Relaxed surfaces of ThOI2 (P63/mmc)

Miller indices refer to the conventional cell with roughly a = 4.0 Å, c = 15.8 Å. A slab's termination, or an adsorbate's site, needn't be the most stable one. Unless it was free, the lattice is the bulk crystal's, which may come from another functional.

A (0001) slab (4 I, 2 O and 2 Th atoms), relaxed in r2SCAN+rVV10:
8
Lattice="4.0316 0 0 -2.0158 3.4915 0 0 0 28.5271" pbc="T T F"
I 0 2.328 7.81
Th 0 0 10.178
O 2.016 1.164 10.178
I 0 2.328 12.547
I 2.016 1.164 15.981
Th 0 0 18.349
O 0 2.328 18.349
I 2.016 1.164 20.717
